Relaxed structures from a DFT study of a regular O atom near the interface of amorphous Al2O3 on amorphous InGaZnO4

They can include metastable forms and reference structures, such as a clean host or a free molecule. Learned potentials proposed many of the starting structures, and made any amorphous part.

A reaction's end (Al52Ga20HIn20O158Zn20, charge +1), relaxed in r2SCAN:
271
Lattice="11 0 0 0 11 0 0 0 25.6374" pbc="T T T"
O 7.569 9.483 0.228
Ga 8.299 3.759 0.312
O 0.277 9.92 0.251
In 2.576 3.949 0.496
Zn 6.941 0.258 0.664
Zn 3.547 0.537 0.671
O 5.708 7.196 0.676
In 9.407 9.087 1.05
Ga 5.694 5.306 1.076
O 8.973 5.33 1.11
In 3.577 7.512 1.077
O 5.845 3.231 1.173
In 10.949 6.145 1.178
O 1.389 7.719 1.151
O 3.839 5.386 1.327
O 3.095 2.2 1.645
O 9.081 2.662 1.607
Zn 10.984 2.9 1.634
O 3.337 9.817 1.6
O 0.418 0.978 1.747
Zn 1.46 9.641 1.849
O 0.927 4.469 2.201
O 5.826 0.279 2.353
O 8.796 10.607 2.459
Ga 5.78 2.114 2.563
O 9.642 7.555 2.551
O 6.391 5.556 2.871
Zn 8.45 5.82 2.959
Ga 10.367 0.31 3.078
O 4.285 7.7 3.094
Ga 2.845 2.017 3.436
Zn 8.834 2.888 3.497
O 0.397 9.738 3.514
In 4.266 9.877 3.487
O 7.144 2.091 3.819
O 1.022 6.707 3.753
O 4.594 2.68 3.897
Zn 4.975 4.694 3.965
Ga 1.325 4.862 3.99
Ga 10.723 7.997 3.992
In 7.366 10.911 4.1
O 2.917 0.363 4.182
O 9.353 4.543 4.271
Zn 2.852 7.118 4.257
In 6.03 7.322 4.274
O 1.652 2.995 4.39
O 10.099 1.473 4.486
O 6.01 9.392 4.485
O 3.195 5.189 4.572
O 7.932 6.895 4.98
Zn 1.601 10.206 5.043
O 2.934 8.827 5.133
O 8.749 10.026 5.445
Ga 5.75 2.417 5.487
O 6.167 4.235 5.528
Zn 0.134 2.918 5.665
O 10.66 8.133 5.809
O 0.844 4.863 5.931
O 6.685 0.924 5.965
In 8.251 4.995 5.952
O 5.084 6.814 6.118
In 9.742 0.515 6.431
In 2.811 4.009 6.365
O 4.18 2.301 6.591
In 8.65 8.213 6.575
Zn 0.271 6.5 6.726
O 0.796 10.742 6.74
In 3.878 8.264 6.91
Zn 2.78 0.904 7.091
O 9.786 2.571 7.089
O 1.525 2.48 7.204
O 4.177 10.375 7.27
Zn 5.641 5.37 7.365
O 9.386 6.288 7.389
O 1.739 7.637 7.597
In 6.377 10.803 7.642
O 7.433 4.4 7.787
O 7.061 8.802 7.799
Ga 0.789 9.237 7.838
O 3.995 4.486 8.023
O 8.488 0.397 8.152
In 8.089 2.537 8.516
Ga 4.429 2.697 8.554
O 6.09 1.852 8.66
O 10.122 9.057 8.659
In 0.256 3.11 8.755
Zn 8.511 5.5 9.031
O 4.205 8.295 9.02
O 3.363 1.118 9.124
Ga 3.925 10.178 9.166
O 5.943 6.082 9.258
O 1.959 9.726 9.279
Zn 2.25 7.559 9.55
In 6.313 8.12 9.649
O 9.441 3.784 9.651
O 5.74 10.352 9.774
O 10.988 1.168 9.879
O 1.675 3.888 10.014
In 9.277 10.834 9.993
Ga 9.993 7.872 10.147
Zn 1.833 0.346 10.227
O 8.315 7.059 10.227
Ga 4.698 5.277 10.338
O 4.53 3.41 10.374
O 0.486 6.887 10.356
Zn 6.113 1.217 10.555
O 8.077 1.473 10.585
O 3.206 6.403 10.747
H 10.972 1.516 10.793
Ga 2.882 3.016 11.194
O 9.769 9.343 11.316
In 1.177 5.312 11.611
O 2.143 1.423 11.712
In 9.103 2.864 11.781
O 3.353 9.389 11.805
O 5.429 5.926 12.01
Zn 7.506 6.31 11.984
Ga 4.216 7.507 11.957
O 5.877 8.488 11.958
O 5.204 1.211 12.22
O 10.915 3.663 12.253
O 8.086 4.566 12.403
Zn 4.974 10.32 12.422
O 2.83 4.244 12.53
O 10.145 1.053 12.715
Ga 0.954 1.248 13.104
Ga 9.793 8.94 13.128
O 8.288 7.77 13.215
Ga 2.288 9.109 13.33
Zn 4.345 4.903 13.441
O 0.543 8.278 13.414
O 3.261 7.365 13.493
O 0.554 5.618 13.632
Ga 5.92 2.03 13.67
O 7.787 2.183 13.702
Ga 6.677 8.447 13.778
O 1.551 10.742 13.933
O 5.864 3.831 14.008
Al 0.04 3.998 14.055
Al 7.726 4.081 14.064
O 6.237 10.204 14.062
O 0.997 2.536 14.34
Al 0.634 6.985 14.65
O 9.496 9.954 14.608
In 9.302 1.08 14.781
O 9.414 3.791 14.832
O 7.457 5.602 15.033
O 3.142 9.241 15.098
O 5.731 7.625 15.227
O 4.131 5.709 15.336
Al 3.654 7.518 15.323
O 5.313 1.464 15.363
O 10.198 7.252 15.614
O 1.978 6.788 15.725
Al 1.981 10.438 15.683
Al 6.173 10.942 15.672
O 3.071 3.422 15.832
Al 5.826 5.715 15.841
Al 1.407 2.538 16.091
O 0.653 4.282 16.077
Al 2.446 5.066 16.084
Al 8.632 6.51 16.06
Al 9.837 8.993 16.086
O 7.817 0.329 16.209
O 2.255 1.018 16.309
Al 4.596 2.778 16.408
O 8.184 8.271 16.357
O 0.483 9.671 16.374
O 10.53 1.882 16.454
Al 9.816 3.583 16.665
O 5.748 4.119 16.773
O 5.527 9.765 16.8
Al 6.517 8.242 16.943
O 8.072 2.811 17.234
O 8.921 5.15 17.187
O 3.959 7.671 17.295
O 6.656 6.414 17.367
Al 7.281 4.322 17.629
O 2.73 10.172 17.68
Al 7.897 1.157 17.774
O 4.3 1.952 17.926
O 2.515 5.227 17.855
Al 4.19 9.317 17.856
Al 2.637 1.073 18.147
O 1.534 2.596 18.062
Al 0.985 9.595 18.089
Al 2.735 6.887 18.345
O 10.311 3.521 18.498
O 10.18 9.105 18.546
O 6.484 0.543 18.647
Al 1.151 4.321 18.645
O 1.375 7.961 18.571
Al 10.883 1.801 18.654
O 6.745 8.517 18.721
O 0.875 0.219 18.833
O 9.323 0.818 18.752
O 0.113 5.759 18.888
Al 9.454 5.057 19.218
Al 7.203 6.801 19.153
O 7.467 4.752 19.334
O 8.941 6.846 19.331
Al 10.693 7.449 19.278
Al 5.12 1.529 19.471
O 4.547 9.356 19.638
Al 9.473 10.307 19.657
Al 6.379 9.983 19.799
O 3.339 0.903 19.884
O 3.459 6.75 19.954
O 1.873 4.257 20.349
O 5.95 6.402 20.354
O 0.442 1.929 20.453
O 5.99 2.815 20.457
O 7.989 10.189 20.52
Al 0.97 0.211 20.723
Al 6.153 4.636 20.791
Al 4.842 7.775 20.75
O 5.565 0.366 20.882
O 9.772 4.719 20.947
O 2.067 9.772 20.855
Al 3.756 10.49 20.949
O 0.106 7.489 21.007
Al 2.948 5.486 21.067
O 10.444 10.374 21.084
Al 1.295 3.012 21.482
O 6.196 8.791 21.469
O 4.378 4.587 21.642
Al 6.598 1.67 21.822
Al 0.056 5.794 21.818
Al 1.663 8.184 21.778
O 3.61 8.247 22.018
Al 7.589 9.624 22.145
O 1.823 6.29 22.166
O 8.266 2.35 22.256
O 7.189 4.865 22.306
Al 8.873 4.202 22.394
O 0.994 0.482 22.539
O 2.691 2.466 22.502
O 0.436 3.986 22.646
O 3.865 10.942 22.763
Al 4.142 3.38 22.919
Al 10.606 10.249 22.875
O 6.984 0.111 23.016
O 9.059 9.086 23
O 5.61 2.409 23.131
O 9.787 5.946 23.099
Al 2.466 0.864 23.309
O 0.765 8.868 23.284
O 5.026 6.445 23.631
Al 4.141 7.913 23.643
Al 6.582 5.766 23.714
Al 5.346 10.833 23.745
Al 9.279 7.47 23.769
Al 8.704 1.729 23.876
O 9.998 0.538 24.198
O 9.314 3.549 24.216
O 7.581 7.172 24.203
Al 0.1 3.947 24.339
O 5.353 9.13 24.262
O 4.059 3.485 24.689
O 2.824 8.051 24.777
O 2.145 0.539 24.969
Al 5.712 2.652 25.02
Al 1.042 8.401 25.02
O 6.699 4.616 25.105
O 5.195 0.817 25.234
O 7.501 1.959 25.184
O 0.996 5.157 25.232
O 10.268 7.667 25.239
Al 6.553 8.225 25.207
O 0.589 2.586 25.352
Al 0.441 0.751 25.505

A reaction's end (Al52Ga20HIn20O158Zn20, charge +1), relaxed in r2SCAN:
271
Lattice="11 0 0 0 11 0 0 0 25.6374" pbc="T T T"
O 7.566 9.482 0.216
O 0.271 9.912 0.237
Ga 8.3 3.754 0.308
In 2.571 3.946 0.493
Zn 6.945 0.255 0.681
Zn 3.539 0.543 0.67
O 5.699 7.193 0.67
In 9.401 9.087 1.039
Ga 5.686 5.301 1.067
O 8.964 5.33 1.1
In 3.567 7.511 1.078
O 1.382 7.719 1.142
O 5.832 3.227 1.171
In 10.943 6.142 1.17
O 3.832 5.383 1.325
O 3.067 2.198 1.649
O 9.082 2.666 1.61
Zn 10.988 2.891 1.634
O 3.324 9.827 1.605
O 0.402 0.965 1.735
Zn 1.447 9.645 1.843
O 0.919 4.473 2.193
O 5.814 0.288 2.36
O 8.77 10.611 2.442
O 9.618 7.553 2.535
Ga 5.776 2.124 2.57
O 6.375 5.555 2.863
Zn 8.432 5.817 2.948
Ga 10.342 0.31 3.069
O 4.258 7.705 3.092
Ga 2.817 2.029 3.444
Zn 8.836 2.893 3.501
O 0.375 9.738 3.504
In 4.243 9.888 3.496
O 1.008 6.719 3.727
O 7.14 2.11 3.825
O 4.571 2.692 3.889
Zn 4.948 4.699 3.951
Ga 1.31 4.878 3.986
Ga 10.699 7.995 3.974
In 7.335 10.923 4.097
O 2.89 0.376 4.198
O 9.344 4.561 4.269
Zn 2.828 7.13 4.26
In 5.996 7.313 4.265
O 1.621 3.018 4.388
O 10.095 1.481 4.471
O 5.995 9.379 4.47
O 3.179 5.205 4.582
O 7.893 6.884 4.982
Zn 1.564 10.206 5.046
O 2.91 8.838 5.132
O 8.726 10.067 5.44
Ga 5.704 2.442 5.486
O 6.144 4.255 5.52
Zn 0.113 2.969 5.676
O 10.591 8.131 5.781
O 6.543 0.892 5.92
O 0.827 4.925 5.93
In 8.251 4.99 5.959
O 5.054 6.848 6.13
In 9.732 0.562 6.426
In 2.777 4.073 6.403
In 8.58 8.237 6.525
O 4.142 2.364 6.601
Zn 0.228 6.55 6.739
O 0.771 10.753 6.742
In 3.85 8.306 6.915
O 9.71 2.64 7.029
Zn 2.744 0.96 7.078
O 1.486 2.536 7.197
Zn 5.627 5.4 7.348
O 4.1 10.405 7.309
O 9.341 6.35 7.435
O 1.682 7.705 7.634
In 6.309 10.833 7.647
O 7.394 4.418 7.778
O 7.03 8.835 7.809
Ga 0.801 9.332 7.933
O 8.404 0.426 8.083
O 3.99 4.538 8.06
In 8.07 2.557 8.505
Ga 4.408 2.729 8.559
O 6.068 1.875 8.658
In 0.216 3.073 8.805
O 10.118 9.11 8.762
Zn 8.427 5.52 9.043
O 4.159 8.318 9.024
O 3.329 1.181 9.11
Ga 3.84 10.219 9.222
O 5.974 6.113 9.268
O 1.923 9.793 9.392
O 10.925 1.141 9.579
Zn 2.272 7.553 9.557
O 9.392 3.811 9.658
In 6.266 8.164 9.651
O 5.667 10.377 9.797
In 9.341 10.914 9.886
O 1.678 3.889 10.027
Zn 1.66 0.604 10.084
Ga 9.994 7.787 10.092
Ga 4.708 5.281 10.315
O 8.31 7.106 10.272
O 4.545 3.42 10.385
O 0.515 6.905 10.405
Zn 6.106 1.243 10.552
O 8.074 1.432 10.588
O 3.223 6.393 10.756
Ga 2.895 3.012 11.206
O 9.997 9.351 11.434
H 10.94 9.59 11.448
In 1.194 5.289 11.636
O 2.206 1.399 11.709
In 9.196 2.788 11.749
O 3.4 9.337 11.816
O 5.452 5.909 12.008
Zn 7.504 6.244 11.984
Ga 4.237 7.487 11.972
O 5.908 8.471 11.953
O 5.227 1.213 12.23
O 10.961 3.633 12.289
O 8.155 4.521 12.391
Zn 5.001 10.321 12.391
O 2.846 4.235 12.552
O 10.143 1 12.777
Ga 0.962 1.258 13.046
O 8.303 7.772 13.201
Ga 2.346 9.094 13.342
Zn 4.373 4.88 13.439
O 0.586 8.25 13.45
Ga 9.813 8.836 13.361
O 3.288 7.337 13.514
Ga 5.954 2.023 13.677
O 7.814 2.162 13.724
O 0.563 5.608 13.66
Ga 6.678 8.433 13.772
O 1.574 10.73 13.888
O 5.904 3.83 14.006
Al 0.076 3.974 14.087
Al 7.779 4.048 14.052
O 6.266 10.191 14.053
O 1.008 2.489 14.354
Al 0.678 6.96 14.697
In 9.332 1.054 14.806
O 9.532 9.919 14.768
O 9.447 3.764 14.857
O 7.503 5.584 15.019
O 3.184 9.236 15.101
O 5.755 7.596 15.218
O 4.16 5.685 15.345
Al 3.692 7.502 15.339
O 5.328 1.44 15.357
Al 2.004 10.442 15.629
O 10.235 7.252 15.65
Al 6.195 10.923 15.665
O 3.101 3.394 15.833
Al 5.863 5.669 15.818
O 2.021 6.77 15.762
Al 1.438 2.513 16.095
O 0.693 4.262 16.076
Al 2.491 5.039 16.096
Al 8.666 6.487 16.062
O 7.822 0.334 16.219
O 2.289 0.992 16.312
Al 9.883 8.975 16.298
Al 4.624 2.748 16.407
O 8.202 8.221 16.39
O 0.58 9.635 16.37
O 10.562 1.861 16.494
Al 9.831 3.558 16.681
O 5.78 4.081 16.758
O 5.563 9.737 16.79
Al 6.531 8.2 16.942
O 8.943 5.133 17.196
O 8.095 2.802 17.262
O 3.987 7.662 17.304
O 6.657 6.369 17.367
Al 7.294 4.314 17.634
O 2.802 10.179 17.73
Al 7.9 1.146 17.784
O 4.331 1.937 17.931
O 2.547 5.204 17.867
Al 4.245 9.303 17.871
O 1.567 2.574 18.062
Al 1.085 9.592 18.071
Al 2.678 1.061 18.15
Al 2.756 6.872 18.343
O 10.159 9.085 18.402
O 10.341 3.506 18.503
Al 10.9 1.776 18.625
Al 1.172 4.298 18.642
O 1.39 7.953 18.574
O 6.495 0.518 18.656
O 9.335 0.793 18.742
O 6.743 8.486 18.722
O 0.883 0.19 18.823
O 0.132 5.745 18.862
Al 9.473 5.044 19.207
Al 7.214 6.774 19.155
Al 10.713 7.426 19.249
O 7.483 4.747 19.339
O 8.959 6.841 19.316
Al 5.139 1.514 19.481
Al 9.49 10.272 19.615
O 4.573 9.342 19.655
Al 6.396 9.959 19.806
O 3.36 0.901 19.896
O 3.468 6.739 19.958
O 0.452 1.904 20.437
O 1.874 4.244 20.351
O 5.96 6.385 20.361
O 6.006 2.804 20.459
O 8.018 10.149 20.504
Al 0.983 0.19 20.706
Al 6.161 4.622 20.798
Al 4.857 7.76 20.761
O 2.089 9.759 20.843
O 5.589 0.352 20.891
O 9.781 4.716 20.937
O 0.12 7.48 20.978
O 10.471 10.314 21.04
Al 3.773 10.48 20.952
Al 2.954 5.471 21.067
Al 1.29 2.993 21.476
O 6.214 8.775 21.476
O 4.382 4.568 21.642
Al 6.608 1.662 21.827
Al 0.061 5.788 21.808
Al 1.676 8.172 21.767
O 3.619 8.236 22.018
Al 7.604 9.616 22.142
O 1.825 6.279 22.16
O 8.275 2.342 22.253
O 7.199 4.853 22.307
Al 8.886 4.195 22.39
O 0.992 0.459 22.52
O 2.685 2.452 22.501
O 0.426 3.968 22.638
O 3.872 10.935 22.762
Al 4.139 3.362 22.918
Al 10.612 10.227 22.851
O 7 0.102 23.018
O 9.072 9.076 22.99
O 5.611 2.395 23.131
O 9.791 5.943 23.086
Al 2.462 0.846 23.3
O 0.772 8.85 23.27
O 5.031 6.438 23.621
Al 4.145 7.905 23.645
Al 6.586 5.757 23.712
Al 5.354 10.83 23.747
Al 9.281 7.46 23.765
Al 8.704 1.718 23.874
O 10.002 0.529 24.179
O 9.313 3.545 24.213
O 7.583 7.165 24.2
Al 0.1 3.936 24.335
O 5.355 9.124 24.257
O 4.056 3.474 24.687
O 2.825 8.045 24.775
O 2.14 0.529 24.961
Al 5.711 2.644 25.022
Al 1.042 8.393 25.012
O 6.695 4.609 25.102
O 5.197 0.81 25.238
O 7.503 1.954 25.186
O 0.993 5.151 25.222
O 10.268 7.66 25.231
Al 6.552 8.219 25.203
O 0.586 2.577 25.347
Al 0.435 0.743 25.495

A reaction's end (Al52Ga20HIn20O158Zn20, charge +1), relaxed in HSE06:
271
Lattice="11 0 0 0 11 0 0 0 25.6374" pbc="T T T"
O 7.574 9.465 0.224
O 0.253 9.908 0.238
Ga 8.301 3.734 0.283
In 2.591 3.958 0.482
Zn 6.891 0.221 0.644
Zn 3.528 0.545 0.65
O 5.695 7.208 0.634
Ga 5.691 5.324 1.048
O 8.999 5.312 1.03
In 9.4 9.069 1.045
In 10.963 6.132 1.121
In 3.584 7.532 1.053
O 1.396 7.709 1.11
O 5.846 3.225 1.171
O 3.841 5.405 1.297
O 3.068 2.211 1.63
O 9.062 2.681 1.625
Zn 10.974 2.894 1.608
O 3.324 9.824 1.591
O 0.381 0.962 1.727
Zn 1.448 9.633 1.824
O 0.915 4.477 2.18
O 5.808 0.28 2.332
O 9.649 7.522 2.512
O 8.795 10.543 2.519
Ga 5.791 2.102 2.555
O 6.391 5.602 2.838
Zn 8.438 5.787 2.854
Ga 10.363 0.293 3.077
O 4.31 7.735 3.072
Ga 2.85 2.024 3.424
Zn 8.828 2.861 3.524
O 0.395 9.72 3.495
In 4.262 9.907 3.463
O 1.065 6.724 3.715
O 7.133 2.042 3.837
O 4.602 2.676 3.879
Zn 4.989 4.702 3.934
Ga 1.355 4.882 3.955
Ga 10.73 7.966 3.95
O 2.904 0.368 4.163
O 9.274 4.572 4.226
Zn 2.886 7.13 4.246
In 7.388 10.92 4.156
In 6.023 7.379 4.275
O 1.659 3.015 4.358
O 10.099 1.446 4.492
O 5.991 9.453 4.489
O 3.213 5.195 4.558
O 7.888 6.984 5.021
Zn 1.591 10.186 5.028
O 2.951 8.838 5.121
Ga 5.744 2.446 5.481
O 6.171 4.257 5.482
Zn 0.159 2.937 5.648
O 8.695 10.081 5.581
O 10.611 8.11 5.75
O 0.853 4.898 5.878
In 8.218 5.089 5.893
O 6.741 1.035 6.085
O 5.069 6.873 6.109
In 2.795 4.035 6.355
In 9.773 0.529 6.496
O 4.194 2.34 6.592
In 8.66 8.229 6.614
Zn 0.273 6.528 6.71
O 0.793 10.724 6.731
In 3.864 8.312 6.907
O 9.784 2.59 7.029
Zn 2.793 0.954 7.083
O 1.514 2.514 7.18
O 4.186 10.41 7.271
Zn 5.601 5.44 7.365
O 9.388 6.293 7.388
O 1.73 7.685 7.606
O 7.41 4.48 7.716
In 6.388 10.812 7.685
O 7.104 8.835 7.884
Ga 0.825 9.292 7.913
O 3.981 4.514 7.99
O 8.455 0.48 8.256
In 8.032 2.588 8.258
Ga 4.416 2.746 8.558
O 10.147 9.046 8.687
O 6.114 1.944 8.758
In 0.23 2.983 8.804
Zn 8.475 5.5 9.014
O 4.199 8.325 8.996
O 3.356 1.177 9.101
Ga 3.881 10.22 9.16
O 5.941 6.106 9.281
O 1.984 9.782 9.329
O 9.296 3.607 9.641
Zn 2.279 7.566 9.557
O 10.963 1.111 9.655
In 6.277 8.141 9.681
O 5.676 10.395 9.765
O 1.612 3.909 10.009
In 9.443 10.823 9.967
Zn 1.701 0.513 10.15
Ga 10.002 7.858 10.185
O 8.355 7.004 10.257
O 4.481 3.447 10.374
Ga 4.723 5.295 10.389
O 0.52 6.912 10.398
Zn 6.001 1.234 10.56
O 3.249 6.434 10.765
O 8.025 1.1 11.05
Ga 2.823 3.049 11.186
O 9.771 9.323 11.348
O 2.185 1.429 11.724
In 9.265 2.869 11.709
In 1.203 5.358 11.65
O 5.895 8.491 11.944
O 3.372 9.348 11.875
H 8.002 0.813 11.977
O 5.465 5.929 12.043
Zn 7.554 6.242 12.01
Ga 4.23 7.519 12
O 5.215 1.204 12.276
O 10.985 3.714 12.278
O 8.116 4.464 12.39
O 2.842 4.285 12.514
Zn 4.949 10.32 12.482
O 10.129 1.122 12.812
Ga 0.963 1.256 13.081
O 8.294 7.736 13.227
Ga 9.802 8.903 13.156
Ga 2.277 9.086 13.36
Zn 4.351 4.909 13.455
O 3.276 7.327 13.528
O 0.547 8.253 13.463
Ga 5.9 2.033 13.728
O 0.571 5.619 13.68
O 7.757 2.122 13.77
Ga 6.691 8.424 13.78
O 1.54 10.736 13.929
O 5.876 3.835 14.029
Al 0.079 3.989 14.089
Al 7.759 4.014 14.063
O 6.251 10.177 14.08
O 1.034 2.526 14.348
O 9.492 9.936 14.62
Al 0.639 6.971 14.709
In 9.315 1.075 14.827
O 9.442 3.744 14.839
O 7.49 5.554 15.03
O 3.123 9.216 15.114
O 5.745 7.588 15.217
Al 3.66 7.493 15.344
O 5.309 1.434 15.402
O 4.141 5.684 15.365
O 10.194 7.236 15.655
Al 1.965 10.428 15.676
Al 6.192 10.92 15.688
Al 5.849 5.657 15.818
O 1.99 6.765 15.77
O 3.085 3.399 15.857
Al 1.423 2.518 16.102
O 0.67 4.261 16.089
Al 2.465 5.042 16.109
Al 8.619 6.49 16.086
Al 9.828 8.978 16.104
O 7.828 0.307 16.235
O 2.26 0.994 16.323
Al 4.598 2.75 16.445
O 8.174 8.254 16.36
O 0.48 9.655 16.378
O 10.549 1.864 16.477
Al 9.833 3.561 16.675
O 5.763 4.082 16.783
O 5.531 9.737 16.796
Al 6.503 8.203 16.935
O 8.088 2.789 17.248
O 8.937 5.122 17.195
O 6.684 6.375 17.345
O 3.974 7.653 17.303
Al 7.296 4.3 17.628
O 2.733 10.15 17.694
Al 7.896 1.139 17.791
O 2.523 5.204 17.875
Al 4.196 9.301 17.855
O 4.294 1.927 17.953
O 1.544 2.576 18.069
Al 0.992 9.574 18.088
Al 2.635 1.045 18.16
Al 2.737 6.87 18.342
O 10.326 3.506 18.503
O 10.183 9.085 18.537
Al 10.89 1.782 18.64
O 1.376 7.94 18.572
O 6.48 0.522 18.654
Al 1.155 4.298 18.652
O 6.721 8.474 18.715
O 0.874 0.198 18.83
O 9.329 0.802 18.754
O 0.12 5.739 18.899
Al 7.205 6.768 19.145
Al 9.461 5.041 19.212
O 7.466 4.735 19.332
O 8.943 6.825 19.311
Al 10.695 7.428 19.271
Al 5.113 1.496 19.487
O 4.549 9.342 19.636
Al 9.482 10.29 19.647
Al 6.377 9.954 19.796
O 3.337 0.868 19.898
O 3.467 6.734 19.951
O 0.453 1.911 20.443
O 1.879 4.241 20.352
O 5.954 6.379 20.351
O 5.98 2.799 20.457
O 7.995 10.155 20.497
Al 0.97 0.196 20.715
Al 4.851 7.757 20.738
Al 6.151 4.618 20.79
O 2.052 9.749 20.848
O 5.574 0.346 20.891
O 9.764 4.708 20.942
O 0.096 7.472 21.001
Al 3.744 10.446 20.953
Al 2.951 5.473 21.062
O 10.441 10.364 21.076
Al 1.297 2.994 21.475
O 6.202 8.779 21.454
O 4.376 4.57 21.647
Al 6.598 1.662 21.809
Al 0.055 5.776 21.804
Al 1.653 8.167 21.765
O 3.616 8.259 21.995
O 1.823 6.287 22.148
Al 7.593 9.616 22.128
O 8.257 2.343 22.237
O 7.184 4.849 22.304
Al 8.869 4.192 22.387
O 0.987 0.466 22.527
O 2.684 2.451 22.506
O 0.436 3.976 22.629
O 3.856 10.932 22.755
Al 4.141 3.355 22.911
Al 10.601 10.235 22.861
O 7.008 0.11 23.005
O 9.057 9.072 22.983
O 5.6 2.374 23.126
O 9.791 5.932 23.089
Al 2.455 0.847 23.298
O 0.759 8.855 23.269
O 5.04 6.474 23.602
Al 4.151 7.938 23.621
Al 6.579 5.765 23.702
Al 5.353 10.856 23.711
Al 8.684 1.705 23.849
Al 9.287 7.458 23.751
O 9.983 0.522 24.173
O 9.307 3.531 24.189
O 7.589 7.163 24.185
O 5.372 9.15 24.23
Al 0.093 3.922 24.317
O 4.065 3.479 24.678
O 2.837 8.072 24.758
O 2.122 0.528 24.956
Al 5.713 2.648 25.017
Al 1.044 8.403 25.001
O 6.686 4.617 25.097
O 5.19 0.812 25.218
O 7.498 1.958 25.171
O 1.012 5.114 25.208
O 10.272 7.661 25.22
Al 6.557 8.224 25.169
O 0.552 2.563 25.333
Al 0.416 0.739 25.486
